Relaxed crystal structures

ScFeAl (Imma), relaxed in r2SCAN:
{"group": "Imma", "cell": {"a": 5.237, "b": 5.13, "c": 7.237}, "sites": [["Sc", "4e", 0, 0.25, 0.1332], ["Fe", "4b", 0, 0, 0.5], ["Al", "4d", 0.25, 0.25, 0.75]]}

ScFeAl (Imma), relaxed in PBEsol:
{"group": "Imma", "cell": {"a": 5.202, "b": 5.085, "c": 6.943}, "sites": [["Sc", "4e", 0, 0.25, 0.1382], ["Fe", "4b", 0, 0, 0.5], ["Al", "4d", 0.25, 0.25, 0.75]]}

VCr2AlC2 (P63/mmc), relaxed in r2SCAN:
{"group": "P6_3/mmc", "cell": {"a": 2.927, "c": 17.493}, "sites": [["V", "2a", 0, 0, 0], ["Al", "2b", 0, 0, 0.25], ["Cr", "4f", "1/3", "2/3", 0.1278], ["C", "4f", "1/3", "2/3", 0.5711]]}

LiFe2AlSi2 (P4mm), relaxed in r2SCAN:
{"group": "P4mm", "cell": {"a": 3.663, "c": 6.089}, "sites": [["Fe", "2c", 0.5, 0, 0], ["Al", "1a", 0, 0, 0.3306], ["Si", "1a", 0, 0, 0.7458], ["Si", "1b", 0.5, 0.5, 0.2563], ["Li", "1b", 0.5, 0.5, 0.6695]]}

MgCoAl (Imma), relaxed in PBEsol:
{"group": "Imma", "cell": {"a": 5.114, "b": 5.034, "c": 6.733}, "sites": [["Mg", "4e", 0, 0.25, 0.1393], ["Co", "4b", 0, 0, 0.5], ["Al", "4d", 0.25, 0.25, 0.75]]}

Mg3CoNiAl (F-43m), relaxed in r2SCAN:
{"group": "F-43m", "cell": {"a": 11.534}, "sites": [["Mg", "24f", 0.1954, 0, 0], ["Mg", "24g", 0.5564, 0.25, 0.25], ["Co", "16e", 0.175, 0.175, 0.175], ["Ni", "16e", 0.5813, 0.5813, 0.5813], ["Al", "16e", 0.379, 0.379, 0.379]]}

LiYCo2Al2 (Imm2), relaxed in r2SCAN:
{"group": "Imm2", "cell": {"a": 5.363, "b": 5.185, "c": 6.886}, "sites": [["Y", "2a", 0, 0, 0.133], ["Li", "2b", 0, 0.5, 0.8579], ["Co", "4d", 0, 0.2723, 0.4929], ["Al", "4c", 0.2449, 0, 0.7291]]}

Mn5FeAl3B6 (Amm2), relaxed in r2SCAN:
{"group": "Amm2", "cell": {"a": 8.652, "b": 2.954, "c": 11.071}, "sites": [["Fe", "2a", 0, 0, 0.355], ["Mn", "4c", 0.3312, 0, 0.3549], ["Mn", "2a", 0, 0, 0.6461], ["Mn", "4c", 0.3323, 0, 0.6442], ["Al", "2b", 0.5, 0, -0.0006], ["Al", "4c", 0.1639, 0, -0.0004], ["B", "2b", 0.5, 0, 0.207], ["B", "2b", 0.5, 0, 0.7923], ["B", "4c", 0.1644, 0, 0.2067], ["B", "4c", 0.1651, 0, 0.7926]]}
